Relaxed structures: Fm-3m Mg2Si(110) on I-42d CuGaS2(110)

3 cells of Mg2Si(110) on 2 of CuGaS2(110), with [1-1-2] along [1-10]; the film is strained by −3.1% and −4.5% in the plane and +1.8% along its normal. The learned potential PET-MAD placed the film on the substrate, for up to three pairs of terminations. DFT then relaxed up to 6 Å on each side of the interface, with the rest of the substrate held and the rest of the film rigid, and the same atoms of each slab alone.

The interface (24 Cu, 24 Ga, 60 Mg, 48 S and 30 Si atoms), relaxed in r2SCAN+rVV10:
186
Lattice="4.3727 6.0972 0 -8.5019 6.0972 0 0 0 57.6" pbc="T T F"
S -3.189 2.337 7.079
S -5.254 8.434 7.079
S -7.486 5.406 7.403
S -1.048 5.406 7.403
Cu -1.369 3.237 7.932
Ga -5.573 6.471 7.924
Ga 0.864 6.471 7.924
Cu -3.434 9.334 7.932
Cu -6.149 8.968 9.1
Cu 0.289 8.968 9.1
S 0.088 2.283 9.311
S -4.242 5.25 9.278
S 2.195 5.25 9.278
Ga -2.126 6.092 9.276
Ga 4.312 6.092 9.276
S -1.976 8.38 9.311
S -3.174 2.287 11.145
Cu -5.294 6.093 11.14
Cu 1.143 6.093 11.14
S -5.239 8.384 11.145
Ga -1.013 3.061 11.155
S -7.455 5.346 11.162
S -1.018 5.346 11.162
Ga -3.078 9.158 11.155
Cu 0 0 13.031
S 0.029 2.285 13.033
Ga -4.251 3.049 13.031
Ga 2.186 3.049 13.031
S -4.22 5.337 13.029
S 2.218 5.337 13.029
Cu -2.065 6.097 13.031
S -2.035 8.382 13.033
S -3.187 2.288 14.908
Cu -1.032 3.049 14.907
S -1.003 5.334 14.905
Ga -5.283 6.097 14.907
Ga 1.154 6.097 14.907
S -5.252 8.385 14.908
Cu -3.097 9.146 14.907
S -3.067 11.431 14.905
Ga 0 0 16.782
S 0.031 2.288 16.781
Cu -4.251 3.049 16.782
Cu 2.186 3.049 16.782
S -4.221 5.334 16.784
S 2.216 5.334 16.784
Ga -2.065 6.097 16.782
S -2.033 8.385 16.781
Ga -1.032 3.049 18.658
S -7.438 5.337 18.66
S -1.001 5.337 18.66
Cu -5.283 6.097 18.658
Cu 1.154 6.097 18.658
S -5.254 8.382 18.657
S 1.183 8.382 18.657
Ga -3.097 9.146 18.658
Cu 0 0 20.534
S 0.029 2.285 20.536
Ga -4.251 3.049 20.534
Ga 2.186 3.049 20.534
S -4.22 5.337 20.532
S 2.218 5.337 20.532
Cu -2.065 6.097 20.534
S -2.035 8.382 20.536
S -3.187 2.288 22.412
Cu -1.032 3.049 22.41
S -1.003 5.334 22.408
Ga -5.283 6.097 22.41
Ga 1.154 6.097 22.41
S -5.252 8.385 22.412
Cu -3.097 9.146 22.41
S -3.067 11.431 22.408
Cu -4.257 3.076 24.246
Ga -0.008 0.016 24.281
S 0.013 2.298 24.287
Cu 2.149 3.07 24.258
S -4.22 5.335 24.288
S 2.212 5.334 24.292
Ga -2.057 6.089 24.298
S -2.006 8.378 24.265
S -3.213 2.314 26.097
Cu 1.147 6.158 26.143
S -5.258 8.357 26.062
Ga -3.147 9.114 26.087
Ga -1.051 3.034 26.183
S -0.994 5.338 26.203
Cu -5.298 6.086 26.156
S -3.087 11.417 26.169
Cu 4.168 6.03 27.917
S 0.118 2.265 27.993
S -4.308 5.265 28.039
S 2.009 5.258 28.104
S -2.166 8.444 28.057
Cu -2.031 5.849 28.156
Ga 0.223 8.928 28.167
Ga -5.713 8.895 28.298
Mg 0.723 3.967 29.879
Mg -3.101 10.106 29.853
Mg -7.409 7.098 30.011
Si -5.335 5.532 30.062
Si 3.25 5.563 30.06
Mg -3.22 7.137 30.141
Mg 1.037 7.146 30.096
Mg -3.088 4.051 30.307
Si -1.091 5.654 30.288
Mg -5.37 10.119 32.228
Mg -1.169 0.997 32.311
Si 1.02 2.462 32.264
Mg -5.356 4.023 32.321
Si -3.178 8.69 32.31
Mg -1.081 4.086 32.437
Mg -5.278 7.108 32.351
Mg -1.053 7.1 32.442
Si -3.245 2.509 32.468
Mg 1.078 4.008 34.611
Si 3.216 5.547 34.573
Si -5.359 5.574 34.58
Mg -7.506 7.093 34.585
Mg -3.197 7.118 34.616
Mg -3.16 10.129 34.584
Mg -3.223 4.028 34.652
Si -1.057 5.567 34.674
Mg 1.106 7.104 34.657
Mg -1.121 0.97 36.891
Si -3.252 2.516 36.891
Si 1.039 2.516 36.891
Mg -5.385 4.059 36.891
Mg -1.094 4.059 36.891
Mg -5.331 7.067 36.891
Mg -1.04 7.067 36.891
Si -3.171 8.613 36.891
Mg -5.304 10.156 36.891
Mg -3.226 4.019 39.166
Mg 1.066 4.018 39.166
Si -5.358 5.565 39.166
Si -1.066 5.565 39.166
Si 3.225 5.565 39.166
Mg -7.49 7.108 39.166
Mg -3.199 7.108 39.166
Mg 1.093 7.108 39.166
Mg -3.145 10.116 39.166
Mg -1.121 0.97 41.442
Si -3.252 2.516 41.442
Si 1.039 2.516 41.442
Mg -5.385 4.059 41.442
Mg -1.094 4.059 41.442
Mg -5.331 7.067 41.442
Mg -1.04 7.067 41.442
Si -3.171 8.613 41.442
Mg -5.304 10.156 41.442
Mg -3.226 4.019 43.717
Mg 1.066 4.018 43.717
Si -5.358 5.565 43.717
Si -1.066 5.565 43.717
Si 3.225 5.565 43.717
Mg -7.49 7.108 43.718
Mg -3.199 7.108 43.718
Mg 1.093 7.108 43.718
Mg -3.145 10.116 43.717
Mg -1.121 0.97 45.993
Si -3.252 2.516 45.993
Si 1.039 2.516 45.993
Mg -5.385 4.059 45.993
Mg -1.094 4.059 45.993
Mg -5.331 7.067 45.993
Mg -1.04 7.067 45.993
Si -3.171 8.613 45.993
Mg -5.304 10.156 45.993
Mg -3.231 3.993 48.285
Mg 1.061 3.993 48.285
Si -5.36 5.565 48.289
Si -1.068 5.565 48.289
Si 3.223 5.565 48.289
Mg -7.49 7.132 48.283
Mg -3.199 7.132 48.283
Mg 1.093 7.132 48.283
Mg -3.15 10.091 48.285
Mg -1.115 1.061 50.456
Mg -5.4 3.963 50.459
Mg -1.108 3.963 50.459
Mg -5.325 7.159 50.456
Mg -1.034 7.159 50.456
Mg -5.319 10.06 50.459
Si -3.259 2.511 50.581
Si 1.032 2.511 50.581
Si -3.178 8.608 50.581

The strained slab of Fm-3m Mg2Si(110) alone (60 Mg and 30 Si atoms), relaxed in r2SCAN+rVV10:
90
Lattice="4.3727 6.0972 0 -8.5019 6.0972 0 0 0 33.6" pbc="T T F"
Si -5.366 5.576 6.514
Si -1.074 5.577 6.514
Si 3.217 5.576 6.514
Mg -3.227 4.13 6.626
Mg 1.065 4.13 6.625
Mg -7.504 7.023 6.626
Mg -3.213 7.023 6.627
Mg 1.079 7.023 6.628
Mg -3.146 10.227 6.626
Mg -1.13 0.959 8.824
Si -3.26 2.528 8.797
Si 1.031 2.527 8.797
Mg -5.391 4.096 8.823
Mg -1.099 4.097 8.823
Mg -5.341 7.056 8.824
Mg -1.05 7.056 8.824
Si -3.18 8.625 8.797
Mg -5.31 10.194 8.823
Mg -3.235 4.039 11.107
Mg 1.057 4.039 11.107
Si -5.367 5.576 11.118
Si -1.075 5.576 11.118
Si 3.216 5.576 11.118
Mg -7.498 7.114 11.107
Mg -3.207 7.114 11.107
Mg 1.085 7.114 11.107
Mg -3.154 10.136 11.107
Mg -1.13 0.982 13.377
Si -3.262 2.528 13.377
Si 1.029 2.528 13.377
Mg -5.395 4.071 13.378
Mg -1.103 4.071 13.378
Mg -5.341 7.079 13.377
Mg -1.049 7.079 13.377
Si -3.181 8.625 13.377
Mg -5.314 10.168 13.378
Mg -3.236 4.031 15.653
Mg 1.056 4.031 15.653
Si -5.367 5.577 15.653
Si -1.076 5.577 15.653
Si 3.216 5.577 15.653
Mg -7.5 7.12 15.653
Mg -3.208 7.12 15.653
Mg 1.083 7.12 15.653
Mg -3.154 10.128 15.653
Mg -1.13 0.982 17.928
Si -3.262 2.528 17.928
Si 1.029 2.528 17.928
Mg -5.395 4.071 17.929
Mg -1.103 4.071 17.929
Mg -5.341 7.079 17.928
Mg -1.049 7.079 17.928
Si -3.181 8.625 17.928
Mg -5.314 10.168 17.929
Mg -3.236 4.031 20.204
Mg 1.056 4.031 20.204
Si -5.367 5.577 20.204
Si -1.076 5.577 20.204
Si 3.216 5.577 20.204
Mg -7.5 7.12 20.204
Mg -3.208 7.12 20.204
Mg 1.083 7.12 20.204
Mg -3.154 10.128 20.204
Mg -1.13 0.982 22.48
Si -3.262 2.528 22.479
Si 1.029 2.528 22.479
Mg -5.395 4.071 22.48
Mg -1.103 4.071 22.48
Mg -5.341 7.079 22.48
Mg -1.049 7.079 22.48
Si -3.181 8.625 22.479
Mg -5.314 10.168 22.48
Mg -3.24 4.005 24.771
Mg 1.051 4.005 24.771
Si -5.37 5.577 24.776
Si -1.078 5.577 24.776
Si 3.214 5.577 24.776
Mg -7.5 7.144 24.77
Mg -3.208 7.144 24.77
Mg 1.083 7.144 24.77
Mg -3.159 10.103 24.771
Mg -1.125 1.073 26.943
Mg -5.41 3.975 26.946
Mg -1.118 3.975 26.946
Mg -5.335 7.171 26.943
Mg -1.044 7.171 26.943
Mg -5.328 10.072 26.946
Si -3.269 2.523 27.067
Si 1.023 2.523 27.067
Si -3.188 8.62 27.067
